Relaxed structures from a DFT study of an ordered monolayer of the carboxylic acid C12H24O3 (R-COOH → RCOO* + ½ H2, R = 11-hydroxyundecyl) on bare Ru(0001)

They can include metastable forms, forms that only their symmetry keeps from distorting, and reference structures, such as a clean host or a free molecule. Many lattices were held, and may come from another functional. Learned potentials proposed many of the starting structures, and made any amorphous part.

A slab (12 C, 23 H, 3 O and 12 Ru atoms), relaxed in rev-vdW-DF2 with the first 6 atoms held:
50
Lattice="-4.0455 -2.3357 0 0 -4.6713 0 0 0 42" pbc="T T F"
Ru -2.697 -3.114 1
Ru 0 -3.114 1
Ru -1.349 -0.779 1
Ru -1.349 -3.893 3.126
Ru -2.697 -1.557 3.126
Ru 0 -1.557 3.126
Ru -4.044 -5.451 5.279
Ru -2.696 -3.117 5.273
Ru -1.343 -0.78 5.274
Ru -2.704 -6.23 7.343
Ru -4.044 -3.903 7.3
Ru -1.339 -3.897 7.354
O -2.902 -6.254 9.419
O -1.126 -3.924 9.459
C -4.028 -6.31 10.024
C -3.958 -6.442 11.527
H -1.15 -1.193 11.611
H -2.98 -2.221 11.755
H -3.935 -5.421 11.953
H -1.986 -4.388 12.084
C -1.025 -4.923 12.174
C -0.69 -0.542 13.638
H -3.755 -3.39 13.68
H -1.871 -2.338 13.836
H -0.548 -4.26 14.181
H -2.687 -5.548 14.402
C -1.708 -1.393 14.386
H -0.287 -2.221 15.785
C -1.27 -1.712 15.814
H -2.433 -3.517 16.026
H -1.103 -0.769 16.368
C -2.254 -2.582 16.588
H -3.233 -2.068 16.64
H -0.8 -3.431 17.944
C -1.78 -2.921 18
H -2.934 -4.731 18.216
H -1.601 -1.985 18.561
C -2.754 -3.796 18.779
H -3.734 -3.285 18.837
H -1.296 -4.647 20.134
C -2.276 -4.137 20.189
H -3.436 -5.952 20.393
H -2.099 -3.207 20.758
C -3.259 -5.016 20.952
H -0.189 -2.167 21.026
C -2.787 -5.365 22.349
H -1.822 -1.233 22.31
H -2.627 -4.442 22.939
O -3.802 -6.192 22.962
H -3.433 -6.568 23.782

A slab (12 C, 23 H, 3 O and 12 Ru atoms), relaxed in rev-vdW-DF2 with the first 6 atoms held:
50
Lattice="-4.0455 -2.3357 0 0 -4.6713 0 0 0 42" pbc="T T F"
Ru -2.697 -3.114 1
Ru 0 -3.114 1
Ru -1.349 -0.779 1
Ru -1.349 -3.893 3.126
Ru -2.697 -1.557 3.126
Ru 0 -1.557 3.126
Ru -4.042 -5.451 5.279
Ru -2.692 -3.117 5.274
Ru -1.346 -0.778 5.274
Ru -2.7 -6.223 7.347
Ru -1.344 -3.892 7.299
Ru -4.04 -3.9 7.35
O -2.868 -6.08 9.436
O -3.991 -4.108 9.446
C -3.513 -5.146 10.019
C -3.818 -5.313 11.491
H -0.773 -3.453 11.521
H -2.669 -2.438 11.722
H -3.942 -4.316 11.941
C -2.829 -6.167 12.272
H -1.848 -5.658 12.302
H -0.254 -4.624 13.639
C -3.315 -6.453 13.691
H -2.176 -3.592 13.984
H -3.498 -5.501 14.224
C -2.365 -2.642 14.518
H -1.382 -2.137 14.594
H -3.882 -3.444 15.827
C -2.899 -2.943 15.916
H -1.784 -4.765 16.232
H -3.095 -1.993 16.448
C -1.976 -3.813 16.762
H -0.991 -3.318 16.859
H -3.526 -4.594 18.053
C -2.534 -4.112 18.152
H -1.432 -1.272 18.449
H -2.717 -3.162 18.688
C -1.633 -5.005 18.999
H -0.648 -4.517 19.126
H -3.219 -5.789 20.238
C -2.219 -5.334 20.371
H -1.204 -2.555 20.648
H -2.382 -4.401 20.938
C -1.348 -1.606 21.194
H -0.345 -1.161 21.325
H -2.989 -2.256 22.453
C -1.944 -1.917 22.562
H -1.949 -5.678 23.192
O -1.266 -2.999 23.231
H -0.393 -2.682 23.528

A slab (12 C, 23 H, 3 O and 12 Ru atoms), relaxed in rev-vdW-DF2 with the first 6 atoms held:
50
Lattice="-4.0455 -2.3357 0 0 -4.6713 0 0 0 42" pbc="T T F"
Ru -2.697 -3.114 1
Ru 0 -3.114 1
Ru -1.349 -0.779 1
Ru -1.349 -3.893 3.126
Ru -2.697 -1.557 3.126
Ru 0 -1.557 3.126
Ru -4.041 -5.451 5.28
Ru -2.694 -3.115 5.275
Ru -1.346 -0.783 5.275
Ru -1.339 -3.887 7.342
Ru -2.695 -1.559 7.3
Ru -4.044 -3.904 7.358
O -1.18 -3.758 9.415
O -0.021 -1.806 9.467
C -0.504 -2.852 10.016
H -3.313 -6.076 11.447
C -0.2 -3.139 11.467
H -0.984 -3.818 11.838
H -3.25 -3.643 12.052
C -0.02 -1.957 12.414
H -0.936 -1.338 12.416
H -2.851 -5.416 13.805
C -3.778 -4.807 13.824
H -0.538 -3.175 14.114
H -2.808 -3.063 14.689
C -3.653 -3.744 14.914
H -0.516 -0.775 14.92
H -2.551 -5.003 16.287
C -3.464 -4.375 16.294
H -0.258 -2.738 16.481
H -2.522 -2.698 17.301
C -3.383 -3.379 17.45
H -0.238 -0.398 17.444
H -2.36 -4.714 18.813
C -3.264 -4.072 18.808
H -0.075 -2.428 18.936
H -2.339 -2.438 19.89
C -3.21 -3.114 19.997
H -0.058 -0.124 19.984
C -3.133 -3.839 21.341
H -4.003 -4.518 21.437
H -2.239 -4.493 21.354
H -3.989 -6.915 22.539
C -3.092 -2.892 22.54
H -2.219 -2.217 22.462
H -2.118 -4.267 23.905
C -3.024 -3.631 23.863
H -3.904 -4.294 23.982
O -2.993 -2.647 24.917
H -2.927 -3.118 25.766

A slab (24 C, 46 H, 6 O and 28 Ru atoms), relaxed in rev-vdW-DF2 with the first 14 atoms held:
104
Lattice="-9.4395 2.3357 0 0 -4.6713 0 0 0 42" pbc="T T F"
Ru -5.394 -3.114 1
Ru -2.697 -3.114 1
Ru 0 -3.114 1
Ru -6.742 -0.779 1
Ru -4.045 -0.779 1
Ru -1.349 -0.779 1
Ru -8.091 1.557 1
Ru -1.349 -3.893 3.126
Ru -8.091 -1.557 3.126
Ru -5.394 -1.557 3.126
Ru -2.697 -1.557 3.126
Ru 0 -1.557 3.126
Ru -6.742 0.779 3.126
Ru -4.045 0.779 3.126
Ru -5.389 -3.11 5.269
Ru -2.701 -3.113 5.266
Ru -0.003 -3.108 5.276
Ru -6.745 -0.773 5.283
Ru -4.044 -0.777 5.273
Ru -1.343 -0.78 5.28
Ru -8.088 1.566 5.276
Ru -1.363 -3.886 7.296
Ru -6.724 0.778 7.302
Ru -4.049 0.779 7.311
Ru -2.698 -1.555 7.355
Ru -8.071 -1.544 7.363
Ru -5.396 -1.547 7.36
Ru -0.016 -1.55 7.367
O -5.574 -1.659 9.448
O -2.53 -1.352 9.428
O -7.839 -1.551 9.46
O -0.261 -1.404 9.466
C -6.709 -1.727 10.032
C -1.397 -1.164 9.999
H -5.46 0.851 11.326
C -1.454 -0.557 11.382
H -2.334 0.108 11.379
C -6.713 -2.062 11.508
H -0.551 0.059 11.521
H -7.665 -2.577 11.72
H -4.584 -2.357 11.768
C -5.52 -2.911 11.957
H -6.74 -1.109 12.073
H -2.236 -2.416 12.188
H -9.145 -0.299 12.238
C -1.59 -1.584 12.519
C -0.26 -2.119 13.045
H -4.451 -0.437 13.3
H -2.124 -1.104 13.357
H -9.069 1.075 13.351
C -5.635 1.369 13.431
H -6.602 0.854 13.598
H -3.535 -3.682 13.803
H -1.024 -3.94 13.933
C -4.504 0.47 13.933
H -5.674 -2.386 14.053
C -0.463 -3.04 14.247
H -7.95 -1.65 14.237
H -1.114 -2.526 14.982
C -8.617 -1.131 14.951
H -3.505 -1.756 15.3
H -8.066 -0.229 15.284
C -4.671 0.064 15.4
H -5.646 -0.446 15.529
H -2.581 -0.332 15.795
H -9.416 1.724 15.804
C -3.557 -0.841 15.923
H -4.722 0.976 16.027
C -8.891 -2.035 16.15
H -6.922 -2.936 16.266
H -0.161 -3.861 16.832
C -7.648 -2.442 16.94
H -2.547 -3.056 17.25
H -7.14 -1.537 17.326
C -3.718 -1.246 17.392
H -4.686 -1.766 17.53
H -1.615 -1.624 17.694
H -8.488 0.392 17.683
C -2.578 -2.141 17.875
H -3.765 -0.337 18.022
C -8.002 1.298 18.096
H -6.058 0.365 18.381
H -8.768 1.78 18.733
C -6.836 0.866 18.987
H -1.53 0.277 19.159
H -0.534 -2.953 19.421
H -6.36 -2.915 19.44
C -2.646 -2.545 19.35
H -3.606 -3.059 19.557
H -7.78 -0.97 19.609
C -1.47 -3.448 19.729
H -2.635 -1.636 19.983
C -7.347 -0.07 20.082
H -5.445 -1.007 20.577
H -8.165 0.429 20.632
C -6.31 -0.532 21.083
C -1.379 -3.783 21.215
O -0.354 -0.081 21.491
H -2.329 0.435 21.556
H -8.938 -1.962 21.651
H -5.939 0.321 21.681
H -1.218 -2.86 21.802
O -6.973 -1.496 21.937
H -6.422 -1.68 22.718

A slab (24 C, 46 H, 6 O and 28 Ru atoms), relaxed in rev-vdW-DF2 with the first 14 atoms held:
104
Lattice="-5.394 -4.6713 0 1.3485 -7.007 0 0 0 42" pbc="T T F"
Ru -4.045 -10.121 1
Ru -2.697 -7.786 1
Ru 0 -7.786 1
Ru -4.045 -5.45 1
Ru -1.348 -5.45 1
Ru -2.697 -3.114 1
Ru 0 -3.114 1
Ru -4.045 -8.564 3.126
Ru -1.348 -8.564 3.126
Ru -2.697 -6.228 3.126
Ru 0 -6.228 3.126
Ru -4.045 -3.893 3.126
Ru -1.348 -3.893 3.126
Ru 0 -1.557 3.126
Ru -4.047 -10.133 5.276
Ru -2.695 -7.794 5.269
Ru 0.002 -7.783 5.275
Ru -4.039 -5.442 5.281
Ru -1.342 -5.442 5.271
Ru -2.701 -3.123 5.278
Ru 0.003 -3.114 5.269
Ru -4.05 -8.568 7.329
Ru -1.31 -8.549 7.299
Ru -2.692 -6.266 7.332
Ru -0.004 -6.267 7.319
Ru -0.037 -1.526 7.309
Ru -4.044 -3.898 7.399
Ru -1.351 -3.874 7.361
O -3.978 -8.442 9.393
O -2.833 -6.487 9.391
O -1.484 -3.858 9.448
O -3.748 -3.8 9.515
C -3.339 -7.507 9.973
C -2.598 -3.856 10.074
H -0.983 -8.164 11.143
H -1.271 -6.438 11.27
C -3.063 -7.628 11.442
C -2.542 -3.917 11.598
C -1.571 -7.408 11.699
H -3.405 -8.616 11.784
H -0.447 -4.42 11.752
H -2.935 -4.908 11.885
H -0.777 -2.704 11.87
H -3.656 -6.869 11.984
H -3.274 -3.192 11.992
C -1.147 -3.692 12.198
H -0.47 -0.842 12.926
H 0.472 -6.14 13.027
C -1.234 -7.454 13.178
C 0.228 -7.129 13.458
H -1.488 -8.445 13.597
H -1.88 -6.737 13.721
C -1.089 -3.779 13.734
H -4.359 -8.854 13.846
H -4.771 -7.147 13.941
H -1.408 -4.785 14.063
H -1.819 -3.08 14.182
C 0.31 -3.477 14.292
H -4.07 -5.163 14.775
H -3.16 -10.466 14.867
C 0.543 -7.141 14.946
C -4.754 -4.455 15.282
H -1.049 -1.129 15.363
H -0.135 -6.436 15.463
H -2.797 -8.552 15.772
C 0.463 -3.523 15.817
H -3.234 -6.853 15.868
H 0.188 -4.525 16.195
C -3.502 -7.852 16.26
H -0.249 -2.822 16.292
H -2.364 -4.811 16.695
C -4.497 -4.467 16.785
H -2.815 -3.111 16.775
H -4.75 -5.466 17.187
C -3.069 -4.108 17.18
H -3.851 -10.774 17.275
H -1.118 -8.206 17.596
H -1.573 -6.512 17.697
C -3.251 -7.873 17.771
C -1.803 -7.51 18.114
H -3.49 -8.871 18.181
H -3.939 -7.176 18.284
H -0.706 -4.424 18.627
C -2.852 -4.12 18.694
H -1.181 -2.732 18.726
H -3.097 -5.124 19.088
C -1.429 -3.739 19.104
H -3.577 -3.44 19.176
H -0.672 -0.729 19.348
H 0.12 -6.066 19.421
C -1.475 -7.504 19.609
C -0.031 -7.065 19.866
H -1.661 -8.506 20.036
H -2.169 -6.824 20.137
C -1.222 -3.759 20.616
H -1.487 -4.754 21.021
O 0.109 -3.39 21.004
H 0.645 -4.212 21.094
H -1.908 -3.036 21.093
C 0.352 -6.974 21.335
O -3.991 -10.643 21.444
H -0.626 -0.935 21.712
H -0.516 -6.66 21.946
H -3.582 -10.712 22.326

A slab (24 C, 46 H, 6 O and 28 Ru atoms), relaxed in rev-vdW-DF2 with the first 14 atoms held:
104
Lattice="-9.4395 2.3357 0 0 -4.6713 0 0 0 42" pbc="T T F"
Ru -5.394 -3.114 1
Ru -2.697 -3.114 1
Ru 0 -3.114 1
Ru -6.742 -0.779 1
Ru -4.045 -0.779 1
Ru -1.349 -0.779 1
Ru -8.091 1.557 1
Ru -1.349 -3.893 3.126
Ru -8.091 -1.557 3.126
Ru -5.394 -1.557 3.126
Ru -2.697 -1.557 3.126
Ru 0 -1.557 3.126
Ru -6.742 0.779 3.126
Ru -4.045 0.779 3.126
Ru -5.401 -3.119 5.262
Ru -2.693 -3.122 5.276
Ru -9.435 -0.782 5.288
Ru -6.738 -0.776 5.264
Ru -4.041 -0.787 5.264
Ru -1.343 -0.777 5.282
Ru -8.094 1.557 5.28
Ru -5.39 -1.555 7.3
Ru -2.715 -1.553 7.297
Ru -6.709 0.762 7.3
Ru -1.385 -3.882 7.361
Ru -8.064 -1.574 7.362
Ru -9.414 0.783 7.368
Ru -4.064 0.778 7.353
O -3.918 -3.672 9.429
O -1.649 -3.675 9.447
O -7.964 -1.851 9.44
O -9.183 0.907 9.465
C -2.787 -3.469 9.993
C -8.494 1.819 10.035
H -4.031 -1.156 10.982
C -2.817 -2.91 11.392
H -4.954 -2.567 11.49
H -1.872 -2.366 11.548
C -8.283 1.734 11.535
C -4.02 -2.011 11.683
H -0.038 -3.508 11.779
H -7.298 -2.493 11.759
H -8.268 0.675 11.84
H -2.811 -3.758 12.101
H -0.911 -0.334 12.093
C -9.386 -2.158 12.266
H -5.129 0.293 12.873
C -3.972 -1.525 13.128
H -3.008 -1.01 13.31
H -6.082 -1.107 13.363
C -5.114 -0.597 13.531
H -0.927 -2.505 13.809
H -3.963 -2.4 13.806
C -9.166 -1.961 13.769
H -8.192 -1.46 13.935
H -1.813 -3.966 14.241
H -9.099 1.733 14.285
C -0.844 -3.448 14.383
H -6.152 -3.011 14.827
C -5.005 -0.169 14.993
H -4.031 0.333 15.153
H -7.103 0.251 15.298
C -6.128 0.752 15.459
H -4.979 -1.07 15.637
H -1.863 -1.293 15.74
C -0.685 -3.103 15.864
H -9.155 -0.259 16.026
H -2.788 -2.718 16.212
C -1.819 -2.204 16.368
H -0.645 -4.03 16.467
H -7.135 -1.686 16.772
C -6.001 1.153 16.928
H -5.027 -3.018 17.089
H -8.101 1.573 17.191
C -7.13 -2.603 17.392
H -5.975 0.243 17.559
H -2.88 0.009 17.654
C -1.7 -1.797 17.837
H -0.732 -1.281 17.992
H -3.802 -1.408 18.158
C -2.836 -0.886 18.304
H -1.667 -2.699 18.475
H -8.204 -0.394 18.661
C -7.059 -2.216 18.869
H -9.183 -1.812 19.041
H -6.098 -1.711 19.08
C -8.224 -1.315 19.277
H -3.982 -3.368 19.541
H -7.051 1.542 19.495
C -2.72 -0.449 19.766
H -1.775 0.112 19.914
H -4.832 -0.141 20.129
C -3.889 0.43 20.213
H -2.656 -1.34 20.416
H -9.433 0.622 20.514
C -8.228 -0.929 20.75
H -7.29 -0.395 21.008
O -9.379 -0.149 21.111
H -8.276 -1.826 21.39
C -3.737 -3.738 21.643
H -2.79 -3.183 21.753
O -4.786 -2.809 22.002
H -3.713 0.084 22.349
H -5.551 1.347 22.315

A slab (12 C, 23 H, 3 O and 16 Ru atoms), relaxed in rev-vdW-DF2 with the first 8 atoms held:
54
Lattice="-5.394 0 0 0 -4.6713 0 0 0 42" pbc="T T F"
Ru -2.697 -3.114 1
Ru 0 -3.114 1
Ru -4.045 -0.779 1
Ru -1.349 -0.779 1
Ru -4.045 -3.893 3.126
Ru -1.349 -3.893 3.126
Ru -2.697 -1.557 3.126
Ru 0 -1.557 3.126
Ru -2.695 -3.125 5.264
Ru 0.001 -3.126 5.269
Ru -4.048 -0.795 5.269
Ru -1.347 -0.781 5.265
Ru -1.381 -3.91 7.305
Ru -2.668 -1.563 7.304
Ru -4.039 -3.901 7.361
Ru -0.009 -1.586 7.36
O -4.172 -3.729 9.447
O -0.011 -1.823 9.451
C -4.86 -2.823 10.034
H -0.845 -0.146 11.026
H -1.867 -3.407 11.333
C -5.125 -3.019 11.503
C -0.96 -3.936 11.683
H -4.241 -3.498 11.952
H -5.284 -2.046 11.993
H -2.206 -1.538 12.68
C -1.121 -4.388 13.134
H -3.24 -0.171 13.085
C -2.294 -0.671 13.362
H -0.186 -0.216 13.455
H -1.227 -3.508 13.797
H -3.511 -2.96 14.398
H -4.508 -1.57 14.834
C -2.384 -1.156 14.81
C -3.562 -2.09 15.081
H -1.442 -1.671 15.078
H -2.447 -0.282 15.486
H -4.8 -4.353 16.123
C -3.62 -2.582 16.528
H -0.356 -2.937 16.573
C -4.819 -3.486 16.811
H -2.686 -3.125 16.764
H -3.638 -1.717 17.217
H -0.78 -1.012 17.816
H -1.65 -4.219 18.318
C -4.891 -3.986 18.256
H -3.988 -4.578 18.494
C -0.749 -0.154 18.513
H -4.875 -3.117 18.941
C -0.83 -0.685 19.93
O -2.016 -1.503 20.03
H -5.32 -1.28 20.169
H -0.883 -4.512 20.648
H -2.028 -1.93 20.905

A slab (12 C, 23 H, 3 O and 16 Ru atoms), relaxed in rev-vdW-DF2 with the first 8 atoms held:
54
Lattice="2.697 4.6713 0 -2.697 4.6713 0 0 0 42" pbc="T T F"
Ru 0 1.557 1
Ru -1.348 3.893 1
Ru 1.348 3.893 1
Ru 0 6.228 1
Ru 0 3.114 3.126
Ru -1.349 5.45 3.126
Ru 1.348 5.45 3.126
Ru 0 7.786 3.126
Ru -0.005 1.555 5.263
Ru -1.355 3.889 5.265
Ru 1.348 3.893 5.28
Ru -0.002 6.228 5.279
Ru 0.001 3.115 7.303
Ru -1.371 5.437 7.292
Ru 1.335 5.456 7.358
Ru -0.006 7.771 7.367
O 1.062 5.528 9.438
O -0.093 7.481 9.457
C 0.31 6.394 10.004
H -0.043 3.945 11.097
H -1.324 6.172 11.299
C -0.224 6.074 11.382
C 0.145 4.685 11.897
H 1.231 4.634 12.099
H 0.088 6.872 12.08
H -0.371 2.172 12.897
H -1.731 4.326 12.901
C -0.649 4.306 13.145
C -0.281 2.93 13.7
H -0.506 5.069 13.934
H 0.786 2.928 13.997
H 0.49 7.169 14.582
H 1.885 5.054 14.676
C -1.142 2.512 14.891
C 1.93 5.821 15.473
H -1.074 3.282 15.683
H 0.289 1.173 15.808
H -0.015 5.354 16.295
H 1.43 3.277 16.455
C 1.038 5.397 16.639
C 1.428 4.051 17.248
H 1.062 6.178 17.423
H -0.229 8.776 17.625
H -0.534 3.557 18.023
H -1.771 6.158 18.184
C 0.51 3.608 18.387
C 0.918 2.258 18.976
H 0.509 4.376 19.183
H -0.747 6.992 19.368
H 1.646 6.42 19.718
C -0.007 1.798 20.087
O -2.266 5.165 20.524
H 0.015 2.519 20.928
H 2.514 4.848 21.211

A slab (12 C, 23 H, 3 O and 16 Ru atoms), relaxed in rev-vdW-DF2 with the first 8 atoms held:
54
Lattice="-5.394 0 0 0 -4.6713 0 0 0 42" pbc="T T F"
Ru -2.697 -3.114 1
Ru 0 -3.114 1
Ru -4.045 -0.779 1
Ru -1.349 -0.779 1
Ru -4.045 -3.893 3.126
Ru -1.349 -3.893 3.126
Ru -2.697 -1.557 3.126
Ru 0 -1.557 3.126
Ru -5.392 -3.116 5.262
Ru -2.698 -3.129 5.27
Ru -4.043 -0.793 5.27
Ru -1.347 -0.791 5.266
Ru -4.049 -3.923 7.35
Ru -1.315 -3.896 7.302
Ru -0.029 -1.575 7.307
Ru -2.689 -1.565 7.372
O -3.991 -4.113 9.421
O -2.803 -1.373 9.479
C -3.4 -0.393 10.04
H -5.223 -3.823 11.431
C -3.403 -0.296 11.55
H -2.662 -4.184 11.802
H -3.034 -1.243 11.975
C -4.774 -4.566 12.113
H -0.053 -0.774 12.107
H -1.154 -2.879 13.267
C -4.699 -3.963 13.515
H -4.017 -3.09 13.491
C -0.67 -3.514 14.037
H -1.33 -4.396 14.162
H -4.244 -0.011 14.225
H -2.47 -1.685 15.036
H -5.341 -1.85 15.211
C -0.605 -2.73 15.348
C -1.975 -2.265 15.841
H -2.623 -3.146 16.018
H -0.12 -3.35 16.128
H -3.787 -0.381 16.758
H -1.273 -0.53 16.924
C -1.917 -1.411 17.107
C -3.294 -0.942 17.577
H -3.939 -1.821 17.766
H -1.426 -1.979 17.922
H -5.122 -3.718 18.44
H -2.601 -3.857 18.641
C -3.247 -0.064 18.828
C -4.636 -4.269 19.267
H -5.284 -0.467 19.482
H -2.755 -0.619 19.65
H -3.945 -2.489 20.282
C -4.596 -3.362 20.482
O -0.552 -2.933 20.765
H -4.17 -3.902 21.351
H -0.522 -2.257 21.467
